Relaxed point defects in HfMo3O8 (P3m1)

Each is one defect in a periodic cell, named by the atoms that it adds and removes. Nearby atoms may have rearranged, and its site needn't be the most stable one. Unless it was free, the lattice is the bulk crystal's, which may come from another functional.

O in place of one Hf atom (Hf5Mo18O49, charge +2, atomic moments summing to 1.8 μB), loosely relaxed in r2SCAN:
72
Lattice="0 0 9.7655 8.5529 4.938 0 0 9.876 0" pbc="T T T"
Mo 1.273 2.465 0.04
Mo 0.007 4.738 0.025
Mo 4.228 7.481 0
Mo 2.816 9.695 0.012
Mo 4.399 12.392 0.002
Mo 1.34 7.582 0.192
O 1.525 10.7 1.008
O 2.862 3.278 1.092
O 1.402 5.739 1.123
O 4.312 5.719 1.095
O 7.056 5.786 1.059
O 5.672 8.224 1.103
O 4.279 10.667 1.086
O 7.119 10.69 1.087
O 8.524 13.096 1.105
O 2.867 8.005 1.365
O 8.529 8.185 1.406
O 5.669 13.134 1.381
O 7.805 5.379 2.086
Hf 2.865 4.931 2.318
Hf 5.713 9.912 2.352
O 1.459 4.142 3.7
O 4.247 4.165 3.747
O 2.878 6.555 3.711
O 1.458 9.054 3.734
O 4.296 9.067 3.666
O 7.118 9.065 3.705
O 5.706 11.514 3.69
O 0.041 1.68 3.947
O 8.538 11.518 3.93
O 2.882 1.715 3.963
O 7.017 4.083 3.988
O 5.739 6.569 3.967
Mo 1.36 2.599 4.939
Mo 4.451 2.581 4.927
Mo 0.02 4.76 4.922
Mo 1.618 7.533 4.887
Mo 4.116 7.537 4.888
Mo 7.277 7.526 4.933
Mo 2.832 9.706 4.874
Mo 7.071 12.396 4.86
Mo 5.569 4.897 5.045
O 2.917 3.343 6.035
O 1.4 5.741 6.012
O 7.097 5.788 6.048
O 0.04 8.188 6.014
O 5.686 8.212 6.008
O 1.483 10.724 6.035
O 7.131 10.691 5.991
O 4.323 10.771 5.978
O 4.258 5.77 6.085
O 0.029 3.239 6.315
O 2.878 8.267 6.29
O 5.875 13.222 6.272
Hf 0.036 9.869 7.193
Hf 5.678 9.87 7.208
Hf 2.74 4.997 7.334
O 4.236 4.08 8.527
O 7.136 9.093 8.55
O 5.688 11.492 8.528
O 1.442 4.088 8.596
O 8.549 6.549 8.551
O 1.377 9.031 8.583
O 4.32 9.061 8.588
O 7.148 13.985 8.583
O 2.892 6.592 8.727
O 0.045 6.57 8.823
O 5.675 6.569 8.799
O 2.845 11.462 8.787
Mo 5.656 4.693 9.735
Mo 7.31 7.52 9.736
Mo 6.915 12.4 9.737

O in place of one Hf atom (Hf5Mo18O49, charge +4), loosely relaxed in r2SCAN:
72
Lattice="0 0 9.7655 8.5529 4.938 0 0 9.876 0" pbc="T T T"
Mo 4.259 7.467 0.011
Mo 8.518 9.746 0.016
Mo 1.313 2.268 0.175
Mo 1.358 7.596 0.223
O 2.857 3.264 1.095
O 4.319 5.74 1.09
O 1.407 5.774 1.123
O 7.093 5.84 1.051
O 5.685 8.247 1.066
O 1.45 10.661 1.076
O 4.243 10.662 1.079
O 7.133 10.674 1.076
O 8.526 13.109 1.095
O 0.114 3.361 1.366
O 2.907 8.045 1.358
O 5.679 13.153 1.374
O 7.777 5.405 2.117
Hf 2.867 4.939 2.317
Hf 5.679 9.913 2.364
O 1.48 4.14 3.711
O 2.882 6.545 3.712
O 1.449 9.029 3.726
O 4.297 9.054 3.663
O 7.104 9.052 3.681
O 5.712 11.524 3.665
O 4.218 4.149 3.77
O 2.85 1.695 3.931
O 8.538 11.492 3.916
O 0.028 1.75 3.988
O 6.984 4.104 3.964
O 5.718 6.553 3.974
Mo 7.097 12.43 4.812
Mo 0.016 4.743 4.895
Mo 1.609 7.518 4.881
Mo 4.107 7.53 4.897
Mo 7.236 7.468 4.881
Mo 2.825 9.684 4.863
Mo 4.464 12.43 4.901
Mo 1.476 2.62 4.994
Mo 5.525 4.874 5.088
O 7.145 10.67 5.949
O 1.377 5.705 6.013
O 7.075 5.756 6.041
O 0.038 8.188 6
O 5.699 8.21 6.001
O 1.486 10.717 6.005
O 4.308 10.776 5.969
O 2.859 3.345 6.076
O 4.218 5.749 6.115
O 8.546 8.097 6.26
O 2.858 8.259 6.287
O 5.877 13.164 6.255
Hf 0.033 9.878 7.186
Hf 5.714 9.893 7.169
Hf 2.697 5.041 7.41
O 0.049 1.608 8.549
O 4.23 4.105 8.538
O 4.325 9.049 8.544
O 5.674 11.499 8.538
O 1.395 9.05 8.62
O 7.119 9.101 8.553
O 7.153 13.992 8.568
O 1.378 4.138 8.713
O 2.88 6.616 8.732
O 0.04 6.565 8.825
O 5.721 6.587 8.798
O 2.832 11.491 8.798
Mo 5.679 4.721 9.737
Mo 7.336 7.504 9.731
Mo 2.911 9.641 9.717
Mo 6.906 12.427 9.722
Mo 4.403 2.55 9.76

O in place of one Hf atom (Hf5Mo18O49, charge -2, atomic moments summing to 1.8 μB), loosely relaxed in r2SCAN:
72
Lattice="0 0 9.7655 8.5529 4.938 0 0 9.876 0" pbc="T T T"
Mo 1.235 2.602 0.002
Mo 5.723 4.761 0.035
Mo 7.258 7.433 0.041
Mo 1.514 7.505 0.042
Mo 4.108 7.473 0.02
Mo 2.872 9.642 0.002
Mo 8.527 9.694 0.022
Mo 4.423 12.428 0.037
Mo 6.985 12.449 0.034
O 7.011 5.823 1.02
O 8.548 13.04 1.015
O 1.425 0.823 1.089
O 2.828 3.279 1.14
O 1.408 5.726 1.113
O 4.234 5.755 1.112
O 5.664 8.233 1.11
O 4.252 10.685 1.143
O 7.102 10.664 1.112
O 2.836 8.23 1.421
O 8.547 8.214 1.421
O 5.716 13.174 1.435
O 0.622 0.359 2.035
Hf 2.844 4.93 2.356
Hf 5.693 9.87 2.355
O 1.441 4.122 3.712
O 4.257 4.121 3.696
O 2.854 6.562 3.696
O 4.292 9.059 3.712
O 7.112 9.063 3.696
O 5.7 11.498 3.695
O 7.124 13.987 3.749
O 0.016 1.665 3.855
O 1.448 9.054 3.855
O 0.021 6.567 3.972
O 5.701 6.607 3.974
O 2.864 11.527 3.99
Mo 1.276 2.557 4.938
Mo 5.73 4.742 4.894
Mo 1.591 7.482 4.926
Mo 4.116 7.492 4.939
Mo 7.275 7.508 4.926
Mo 2.855 9.694 4.939
Mo 8.55 9.692 4.938
Mo 4.45 12.442 4.933
Mo 6.974 12.465 4.892
O 2.891 3.299 6.028
O 1.416 5.725 6.022
O 4.255 5.786 6.01
O 7.101 5.778 6.046
O 0.002 8.196 6.045
O 5.67 8.241 6.019
O 4.301 10.73 6.031
O 7.141 10.664 6.008
O 1.452 10.712 6.071
O 0.001 3.274 6.335
O 2.84 8.231 6.338
O 5.721 13.175 6.313
Hf 2.878 4.949 7.239
Hf 5.726 9.892 7.238
Hf 8.544 14.805 7.218
O 7.126 4.113 8.547
O 1.412 4.137 8.551
O 4.234 4.104 8.597
O 2.832 6.545 8.593
O 8.547 6.56 8.561
O 4.29 9.028 8.551
O 1.404 9.057 8.562
O 7.085 9.055 8.593
O 5.671 11.489 8.596
O 5.671 6.581 8.801
O 8.536 11.493 8.802
O 2.83 11.508 8.874

O in place of one Hf atom (Hf5Mo18O49, charge -4), loosely relaxed in r2SCAN:
72
Lattice="0 0 9.7655 8.5529 4.938 0 0 9.876 0" pbc="T T T"
Mo 5.742 4.776 0.041
Mo 7.263 7.434 0.038
Mo 1.52 7.509 0.039
Mo 4.094 7.486 0.022
Mo 8.533 9.678 0.022
Mo 4.442 12.438 0.032
Mo 7.008 12.458 0.041
O 1.531 0.883 1.001
O 2.862 3.309 1.117
O 1.413 5.72 1.12
O 4.224 5.768 1.114
O 6.96 5.844 1.063
O 5.661 8.24 1.117
O 7.109 10.65 1.114
O 4.297 10.698 1.12
O 8.541 12.982 1.059
O 0.008 3.249 1.418
O 5.728 3.306 1.443
O 2.821 8.256 1.421
O 0.678 0.4 1.944
Hf 2.837 4.929 2.351
Hf 5.69 9.865 2.351
O 1.436 4.11 3.698
O 4.249 4.115 3.701
O 2.851 6.56 3.695
O 4.282 9.061 3.7
O 7.11 9.059 3.693
O 5.69 11.495 3.699
O 7.106 13.976 3.756
O 8.535 6.566 3.874
O 1.407 9.04 3.87
O 0.006 6.572 3.984
O 5.696 6.591 3.984
O 2.842 11.514 3.996
Mo 1.244 2.561 4.937
Mo 5.723 4.736 4.902
Mo 0.001 4.75 4.947
Mo 1.599 7.488 4.935
Mo 4.115 7.498 4.946
Mo 7.285 7.513 4.934
Mo 2.842 9.668 4.938
Mo 4.431 12.43 4.942
Mo 6.964 12.46 4.901
O 2.881 3.295 6.036
O 1.412 5.722 6.042
O 4.253 5.773 6.017
O 5.663 8.236 6.041
O 4.294 10.721 6.038
O 7.126 10.67 6.015
O 7.083 5.767 6.064
O 1.454 10.713 6.088
O 8.538 13.126 6.062
O 5.703 13.166 6.326
O 2.857 8.209 6.352
O 8.54 8.243 6.35
Hf 2.869 4.942 7.248
Hf 5.717 9.885 7.249
Hf 8.544 14.807 7.218
O 8.531 6.555 8.538
O 1.389 9.047 8.541
O 4.255 4.117 8.588
O 1.423 4.155 8.554
O 2.826 6.556 8.582
O 4.31 9.029 8.554
O 7.093 9.044 8.581
O 5.695 11.499 8.587
O 7.135 13.995 8.551
O 5.665 6.584 8.795
O 2.862 11.526 8.821
O 8.535 11.49 8.796
Mo 1.257 2.572 9.751
Mo 2.857 9.676 9.754

O in place of one Hf atom (Hf5Mo18O49, charge +3, atomic moments summing to 0.9 μB), loosely relaxed in r2SCAN:
72
Lattice="0 0 9.7655 8.5529 4.938 0 0 9.876 0" pbc="T T T"
Mo 1.276 2.473 0.032
Mo 0.006 4.744 0.02
Mo 4.245 7.509 0.026
Mo 2.812 9.709 0.014
Mo 1.333 7.597 0.208
O 1.526 10.708 1.007
O 2.862 3.284 1.084
O 1.399 5.746 1.126
O 4.312 5.729 1.098
O 7.061 5.798 1.068
O 5.677 8.229 1.114
O 4.281 10.68 1.082
O 7.12 10.697 1.081
O 8.513 13.112 1.111
O 2.864 8.02 1.375
O 8.53 8.19 1.398
O 5.662 13.142 1.373
O 7.794 5.415 2.112
Hf 2.865 4.935 2.297
Hf 5.713 9.925 2.331
O 1.477 4.135 3.717
O 2.889 6.546 3.715
O 1.454 9.032 3.729
O 4.3 9.063 3.668
O 7.109 9.06 3.71
O 5.715 11.516 3.682
O 4.227 4.143 3.767
O 2.853 1.694 3.938
O 8.545 11.492 3.922
O 0.039 1.753 4.015
O 7.004 4.071 3.979
O 5.739 6.552 3.959
Mo 7.098 12.394 4.847
Mo 0.023 4.744 4.906
Mo 1.62 7.519 4.883
Mo 4.122 7.534 4.882
Mo 7.242 7.476 4.895
Mo 2.832 9.684 4.868
Mo 4.47 12.428 4.903
Mo 1.489 2.624 5.012
Mo 5.549 4.866 5.067
O 1.387 5.715 6.006
O 7.08 5.753 6.036
O 0.044 8.18 6.004
O 5.711 8.204 6.007
O 1.492 10.717 6.018
O 7.138 10.668 5.968
O 4.311 10.775 5.973
O 2.871 3.354 6.068
O 4.253 5.752 6.087
O 0.003 3.157 6.273
O 2.879 8.249 6.286
O 5.878 13.177 6.261
Hf 0.038 9.864 7.203
Hf 5.679 9.875 7.218
Hf 2.736 5.093 7.405
O 4.228 4.096 8.519
O 8.551 6.548 8.544
O 7.138 9.097 8.541
O 5.69 11.498 8.519
O 1.44 4.094 8.583
O 1.378 9.035 8.584
O 4.325 9.066 8.591
O 7.146 13.996 8.577
O 2.879 6.621 8.748
O 0.048 6.582 8.828
O 5.666 6.578 8.8
O 2.844 11.469 8.779
Mo 5.656 4.704 9.732
Mo 7.316 7.522 9.726
Mo 6.912 12.411 9.731
Mo 4.397 12.403 9.755

O in place of one Hf atom (Hf5Mo18O49, charge +1, atomic moments summing to 2.8 μB), loosely relaxed in r2SCAN:
72
Lattice="0 0 9.7655 8.5529 4.938 0 0 9.876 0" pbc="T T T"
Mo 1.277 2.469 0.049
Mo 0 4.751 0.021
Mo 4.181 7.484 0.014
Mo 2.807 9.697 0.033
Mo 4.413 12.401 0.01
Mo 1.45 7.544 0.104
O 0.001 8.118 1.025
O 1.492 10.718 1.006
O 2.868 3.284 1.104
O 1.417 5.732 1.119
O 4.29 5.738 1.099
O 7.079 5.777 1.08
O 5.693 8.226 1.112
O 4.28 10.685 1.107
O 7.123 10.68 1.092
O 2.863 8.135 1.413
O 8.536 8.204 1.416
O 5.689 13.158 1.39
O 7.832 5.334 2.086
Hf 2.854 4.933 2.31
Hf 5.704 9.89 2.325
O 1.453 4.138 3.702
O 4.245 4.157 3.741
O 2.874 6.558 3.71
O 1.452 9.057 3.745
O 4.3 9.067 3.682
O 7.112 9.069 3.716
O 5.709 11.505 3.694
O 0.023 1.691 3.922
O 8.533 11.517 3.934
O 2.88 1.705 3.956
O 7.017 4.077 3.994
O 5.73 6.566 3.968
Mo 1.349 2.582 4.927
Mo 4.452 2.571 4.921
Mo 0.016 4.756 4.921
Mo 1.612 7.532 4.892
Mo 4.112 7.535 4.896
Mo 7.266 7.525 4.94
Mo 2.833 9.703 4.879
Mo 7.063 12.378 4.877
Mo 5.574 4.887 5.03
O 1.472 0.849 6.027
O 2.915 3.325 6.019
O 1.399 5.734 6.005
O 7.096 5.79 6.043
O 0.035 8.191 6.017
O 5.681 8.219 6.015
O 7.122 10.691 5.998
O 4.32 10.767 5.985
O 4.257 5.759 6.071
O 0.032 3.237 6.311
O 2.872 8.264 6.293
O 5.861 13.219 6.273
Hf 0.03 9.874 7.218
Hf 5.668 9.871 7.248
Hf 2.742 4.966 7.33
O 4.245 4.087 8.532
O 8.552 6.557 8.548
O 7.132 9.085 8.543
O 5.694 11.492 8.547
O 1.436 4.092 8.592
O 1.403 9.047 8.554
O 4.301 9.055 8.591
O 7.145 13.994 8.567
O 2.849 6.562 8.661
O 0.002 6.563 8.8
O 5.702 6.574 8.825
O 2.854 11.485 8.802
Mo 5.667 4.706 9.74
Mo 7.311 7.523 9.755
Mo 6.962 12.417 9.753

O in place of one Hf atom (Hf5Mo18O49, charge +5, atomic moments summing to 0.8 μB), loosely relaxed in r2SCAN:
72
Lattice="0 0 9.7655 8.5529 4.938 0 0 9.876 0" pbc="T T T"
Mo 8.538 9.794 0.029
Mo 1.327 2.254 0.21
Mo 1.351 7.626 0.246
O 7.024 5.838 1.04
O 2.857 3.261 1.092
O 4.313 5.729 1.071
O 1.413 5.795 1.125
O 5.723 8.216 1.062
O 1.467 10.665 1.119
O 4.253 10.658 1.076
O 7.138 10.68 1.073
O 8.52 13.138 1.11
O 0.134 3.387 1.342
O 5.673 3.281 1.356
O 2.931 8.043 1.35
O 7.721 5.444 2.097
Hf 2.878 4.944 2.327
Hf 5.684 9.888 2.366
O 1.488 4.133 3.715
O 2.888 6.542 3.713
O 1.444 9.023 3.724
O 7.109 9.034 3.679
O 4.292 9.055 3.66
O 5.717 11.514 3.655
O 4.221 4.153 3.774
O 2.838 1.695 3.925
O 8.542 11.478 3.914
O 0.039 1.736 4.011
O 6.995 4.087 3.98
O 5.725 6.535 3.98
Mo 7.106 12.421 4.798
Mo 0.015 4.73 4.894
Mo 7.248 7.446 4.875
Mo 1.614 7.51 4.88
Mo 4.113 7.534 4.896
Mo 2.814 9.686 4.853
Mo 4.469 12.425 4.882
Mo 1.5 2.632 5.021
Mo 5.505 4.879 5.118
O 7.153 10.654 5.949
O 1.376 5.702 6.011
O 0.045 8.174 6.009
O 5.697 8.203 6
O 1.491 10.721 6.017
O 4.296 10.784 5.961
O 2.867 3.351 6.087
O 4.214 5.741 6.133
O 7.072 5.743 6.051
O 5.885 13.15 6.242
O 8.543 8.081 6.266
O 2.862 8.265 6.282
Hf 5.695 9.902 7.136
Hf 0.042 9.852 7.168
Hf 2.671 5.041 7.414
O 4.217 4.095 8.522
O 4.339 9.046 8.55
O 5.674 11.495 8.532
O 0.014 1.576 8.622
O 1.401 9.067 8.636
O 7.115 9.123 8.561
O 7.147 13.993 8.566
O 1.369 4.137 8.724
O 2.879 6.625 8.733
O 2.808 1.635 8.802
O 0.067 6.587 8.825
O 5.727 6.603 8.77
Mo 5.657 4.712 9.711
Mo 4.254 7.453 9.747
Mo 7.326 7.564 9.678
Mo 2.926 9.649 9.721
Mo 6.902 12.431 9.709
Mo 4.402 2.546 9.753

O in place of one Hf atom (Hf5Mo18O49, charge -3, atomic moments summing to 0.9 μB), loosely relaxed in r2SCAN:
72
Lattice="0 0 9.7655 8.5529 4.938 0 0 9.876 0" pbc="T T T"
Mo 5.726 4.764 0.033
Mo 7.258 7.432 0.041
Mo 1.513 7.503 0.043
Mo 4.104 7.48 0.021
Mo 8.533 9.687 0.022
Mo 4.428 12.43 0.033
Mo 6.989 12.45 0.032
O 6.988 5.83 1.031
O 1.498 10.739 1.039
O 8.543 13.015 1.028
O 2.838 3.294 1.123
O 1.411 5.723 1.115
O 4.23 5.759 1.11
O 5.663 8.236 1.112
O 4.272 10.686 1.126
O 7.104 10.659 1.11
O 2.829 8.235 1.42
O 8.548 8.205 1.42
O 5.717 13.175 1.434
O 0.627 0.369 1.963
Hf 2.843 4.93 2.363
Hf 5.694 9.869 2.362
O 1.44 4.116 3.703
O 4.253 4.117 3.697
O 2.854 6.561 3.698
O 4.288 9.062 3.704
O 7.111 9.063 3.698
O 5.693 11.497 3.696
O 7.115 13.981 3.754
O 8.552 6.585 3.856
O 1.431 9.046 3.852
O 0.012 6.577 3.981
O 5.705 6.595 3.982
O 2.842 11.515 3.998
Mo 1.249 2.566 4.944
Mo 5.727 4.739 4.896
Mo 0.004 4.755 4.946
Mo 1.602 7.497 4.932
Mo 4.121 7.498 4.945
Mo 7.296 7.511 4.933
Mo 2.849 9.671 4.944
Mo 4.433 12.432 4.939
Mo 6.969 12.463 4.895
O 2.886 3.297 6.037
O 1.414 5.728 6.037
O 4.261 5.776 6.016
O 5.67 8.234 6.037
O 4.299 10.724 6.039
O 7.133 10.675 6.014
O 7.092 5.772 6.063
O 1.453 10.713 6.089
O 8.547 13.13 6.06
O 5.708 13.169 6.321
O 2.861 8.209 6.354
O 8.542 8.247 6.354
Hf 2.873 4.949 7.232
Hf 5.724 9.886 7.232
Hf 8.542 14.805 7.206
O 4.243 4.108 8.59
O 1.418 4.154 8.552
O 2.829 6.549 8.594
O 8.541 6.561 8.558
O 4.307 9.024 8.552
O 7.088 9.05 8.594
O 1.401 9.052 8.56
O 5.681 11.493 8.59
O 7.132 13.992 8.551
O 5.666 6.583 8.797
O 8.535 11.488 8.798
O 2.839 11.513 8.851
Mo 1.237 2.604 9.754
Mo 2.876 9.644 9.756

O in place of one Mo atom (Hf6Mo17O49, charge +2), loosely relaxed in r2SCAN:
72
Lattice="0 0 9.7655 8.5529 4.938 0 0 9.876 0" pbc="T T T"
Mo 0.171 4.756 0.049
O 0.672 2.905 0.125
Mo 7.374 7.337 0.064
Mo 4.148 2.588 0.213
Mo 2.685 9.929 0.209
O 4.275 5.711 1.055
O 7.126 5.739 1.106
O 1.444 5.779 1.101
O 5.636 8.066 1.056
O 0.045 8.262 1.059
O 4.352 10.654 1.094
O 7.244 10.842 1.063
O 2.994 3.292 1.288
O 3.023 8.266 1.321
O 1.496 10.577 1.283
O 5.756 13.005 1.322
O 7.781 8.674 1.533
Hf 5.967 9.727 2.255
Hf 2.879 5.031 2.464
Hf 8.5 14.742 2.471
O 1.431 4.126 3.649
O 4.282 4.105 3.669
O 2.899 6.616 3.682
O 8.548 6.573 3.657
O 4.376 9.049 3.688
O 1.443 9.054 3.671
O 5.755 11.438 3.688
O 7.126 13.935 3.676
O 7.089 9.076 3.849
O 2.881 11.505 3.915
O 0.024 6.565 3.977
O 5.732 6.574 3.978
Mo 1.301 2.546 4.876
Mo 0.038 4.749 4.947
Mo 5.7 4.733 4.917
Mo 1.6 7.512 4.924
Mo 4.174 7.521 4.924
Mo 2.917 9.694 4.87
Mo 4.467 12.384 4.869
Mo 6.978 12.382 4.923
Mo 7.31 7.47 4.952
O 7.139 5.707 5.948
O 1.477 5.776 5.947
O 1.461 10.697 5.95
O 2.871 3.256 5.957
O 4.285 5.75 5.982
O 0.013 8.223 5.99
O 4.313 10.679 6.023
O 5.737 8.208 6.093
O 7.16 10.677 6.087
O 0.078 3.251 6.325
O 2.883 8.258 6.305
O 5.693 13.129 6.303
Hf 0.05 0.034 7.166
Hf 2.848 4.883 7.165
Hf 5.717 9.868 7.26
O 1.327 4.556 8.454
O 8.123 6.453 8.456
O 4.18 4.077 8.603
O 7.136 4.132 8.559
O 2.839 6.568 8.556
O 1.409 9.155 8.603
O 4.326 8.952 8.669
O 5.813 11.529 8.681
O 5.675 6.54 8.821
O 0.028 6.628 8.827
O 7.136 9.052 8.762
O 3.109 11.374 8.794
Mo 5.652 4.687 9.71
Mo 4.176 7.457 9.705
Mo 1.619 7.573 9.714
Mo 7.036 12.41 9.709

O in place of one Mo atom (Hf6Mo17O49, charge +4), loosely relaxed in r2SCAN:
72
Lattice="0 0 9.7655 8.5529 4.938 0 0 9.876 0" pbc="T T T"
O 0.646 2.887 0.128
Mo 0.127 4.738 0.058
Mo 7.361 7.298 0.068
Mo 4.125 2.577 0.218
Mo 2.648 9.926 0.243
O 4.267 5.707 1.042
O 5.624 8.05 1.035
O 7.12 5.723 1.117
O 1.421 5.767 1.096
O 0.023 8.243 1.08
O 4.338 10.646 1.099
O 7.228 10.834 1.054
O 2.985 3.293 1.299
O 3.009 8.251 1.328
O 1.456 10.548 1.324
O 5.751 13.003 1.306
O 7.76 8.661 1.532
Hf 5.957 9.705 2.215
Hf 2.863 5.052 2.419
Hf 8.447 14.69 2.501
O 1.446 4.126 3.643
O 0.015 1.638 3.666
O 4.288 4.142 3.683
O 2.927 6.619 3.699
O 1.462 9.072 3.68
O 4.385 9.068 3.678
O 5.786 11.418 3.698
O 7.101 9.091 3.849
O 7.109 13.937 3.85
O 0.033 6.628 3.934
O 2.942 11.547 3.911
O 5.769 6.55 3.954
Mo 4.497 12.406 4.842
Mo 1.33 2.55 4.859
Mo 0.066 4.758 4.924
Mo 1.635 7.533 4.913
Mo 7.339 7.492 4.945
Mo 4.192 7.571 4.908
Mo 2.932 9.726 4.866
Mo 5.628 4.858 4.959
Mo 7.047 12.214 4.979
O 2.928 3.271 5.923
O 7.148 5.744 5.933
O 1.479 5.787 5.927
O 1.477 10.715 5.937
O 4.302 5.736 5.991
O 0.043 8.204 5.97
O 4.349 10.731 5.998
O 5.745 8.214 6.079
O 7.141 10.683 6.111
O 5.903 13.244 6.235
O 0.124 3.275 6.302
O 2.91 8.285 6.292
Hf 2.775 4.865 7.219
Hf 0.061 9.908 7.174
Hf 5.64 9.813 7.348
O 8.103 6.452 8.432
O 1.293 4.522 8.451
O 2.815 6.558 8.548
O 4.174 4.06 8.58
O 7.144 4.125 8.557
O 1.39 9.151 8.615
O 4.289 8.946 8.669
O 5.797 11.522 8.656
O 5.657 6.53 8.809
O 0.015 6.612 8.824
O 7.116 9.052 8.757
O 3.08 11.363 8.817
Mo 5.644 4.67 9.684
Mo 4.153 7.428 9.71
Mo 1.595 7.563 9.719
Mo 7.023 12.396 9.692

O in place of one Mo atom (Hf6Mo17O49, charge -2), loosely relaxed in r2SCAN:
72
Lattice="0 0 9.7655 8.5529 4.938 0 0 9.876 0" pbc="T T T"
Mo 7.33 7.399 0.006
Mo 4.328 2.549 0.13
O 0.667 2.911 0.141
Mo 2.815 9.784 0.121
O 5.59 8.122 1.041
O 7.168 10.849 1.039
O 1.414 5.733 1.118
O 4.255 5.738 1.085
O 7.146 5.788 1.124
O 0.013 8.265 1.081
O 4.411 10.62 1.1
O 3.098 3.276 1.308
O 1.563 10.493 1.298
O 2.878 8.176 1.416
O 5.759 13.173 1.419
O 7.759 8.687 1.563
Hf 5.974 9.721 2.231
Hf 2.857 4.915 2.354
Hf 0.035 9.887 2.355
O 0.004 1.65 3.683
O 1.426 4.111 3.679
O 4.293 4.117 3.696
O 2.913 6.558 3.698
O 1.438 9.04 3.694
O 4.371 9.04 3.679
O 5.761 11.449 3.681
O 7.183 13.954 3.693
O 7.099 9.071 3.864
O 2.879 11.505 3.932
O 0.033 6.55 3.968
O 5.747 6.573 3.97
Mo 1.302 2.544 4.908
Mo 5.734 4.726 4.902
Mo 1.623 7.489 4.908
Mo 4.17 7.501 4.914
Mo 2.912 9.674 4.864
Mo 4.48 12.396 4.866
Mo 6.997 12.395 4.911
Mo 0.04 4.747 4.97
Mo 7.311 7.47 4.975
O 2.884 3.266 5.97
O 4.307 5.747 5.987
O 7.156 5.704 5.957
O 1.491 5.762 5.954
O 0.029 8.205 5.993
O 1.458 10.68 5.962
O 4.297 10.687 5.996
O 5.735 8.208 6.068
O 7.16 10.68 6.062
O 2.889 8.242 6.296
O 5.712 13.13 6.293
O 0.07 3.253 6.352
Hf 2.871 4.887 7.234
Hf 0.055 9.886 7.236
Hf 5.669 9.901 7.314
O 1.319 4.548 8.417
O 8.14 6.456 8.426
O 7.106 4.114 8.504
O 2.841 6.599 8.507
O 4.213 4.093 8.597
O 4.295 9.04 8.584
O 1.417 9.114 8.592
O 5.722 11.514 8.593
O 7.094 9.067 8.68
O 5.686 6.6 8.831
O 8.532 11.535 8.843
O 2.996 11.442 8.9
Mo 4.092 7.456 9.746
Mo 6.99 12.488 9.75
Mo 5.687 4.728 9.764
Mo 0.101 4.764 9.764
Mo 1.601 7.525 9.764

O in place of one Mo atom (Hf6Mo17O49, charge -4), loosely relaxed in r2SCAN:
72
Lattice="0 0 9.7655 8.5529 4.938 0 0 9.876 0" pbc="T T T"
Mo 5.715 4.752 0.01
Mo 1.594 7.493 0.009
Mo 4.382 2.54 0.114
Mo 2.852 9.748 0.108
O 0.692 2.894 0.268
O 5.6 8.141 1.027
O 7.154 10.838 1.024
O 1.406 5.723 1.125
O 4.252 5.741 1.091
O 7.151 5.802 1.129
O 0.01 8.257 1.096
O 4.439 10.606 1.098
O 3.139 3.263 1.331
O 1.592 10.459 1.318
O 2.87 8.153 1.422
O 5.778 13.196 1.426
O 7.766 8.69 1.67
Hf 5.993 9.712 2.233
Hf 0.03 0.041 2.305
Hf 2.831 4.896 2.307
O 0.002 1.652 3.693
O 1.421 4.111 3.688
O 4.293 4.128 3.699
O 2.902 6.549 3.7
O 1.426 9.034 3.697
O 4.36 9.035 3.674
O 5.761 11.462 3.677
O 7.183 13.967 3.696
O 7.083 9.078 3.903
O 2.87 11.51 3.925
O 0.026 6.548 3.967
O 5.745 6.579 3.968
Mo 1.297 2.546 4.914
Mo 5.731 4.735 4.904
Mo 1.614 7.487 4.907
Mo 4.158 7.493 4.911
Mo 2.898 9.672 4.853
Mo 4.473 12.408 4.856
Mo 6.998 12.409 4.91
Mo 0.041 4.746 4.979
Mo 7.311 7.469 4.983
O 2.883 3.267 5.969
O 4.298 5.746 5.985
O 7.154 5.707 5.962
O 1.487 5.762 5.959
O 0.024 8.214 5.989
O 1.459 10.679 5.962
O 4.283 10.695 5.97
O 5.72 8.206 6.057
O 7.151 10.692 6.05
O 2.879 8.244 6.289
O 5.704 13.136 6.287
O 0.068 3.253 6.358
Hf 0.056 0.038 7.287
Hf 2.849 4.874 7.288
Hf 5.645 9.914 7.3
O 1.322 4.496 8.413
O 8.174 6.479 8.419
O 7.111 4.11 8.487
O 2.843 6.597 8.493
O 4.293 9.033 8.539
O 4.228 4.091 8.598
O 1.426 9.106 8.596
O 7.078 9.084 8.582
O 5.725 11.516 8.552
O 5.683 6.576 8.825
O 8.552 11.548 8.825
O 3.006 11.437 8.908
Mo 4.087 7.457 9.741
Mo 6.99 12.492 9.742
Mo 0.033 4.702 9.754
Mo 7.348 7.499 9.757
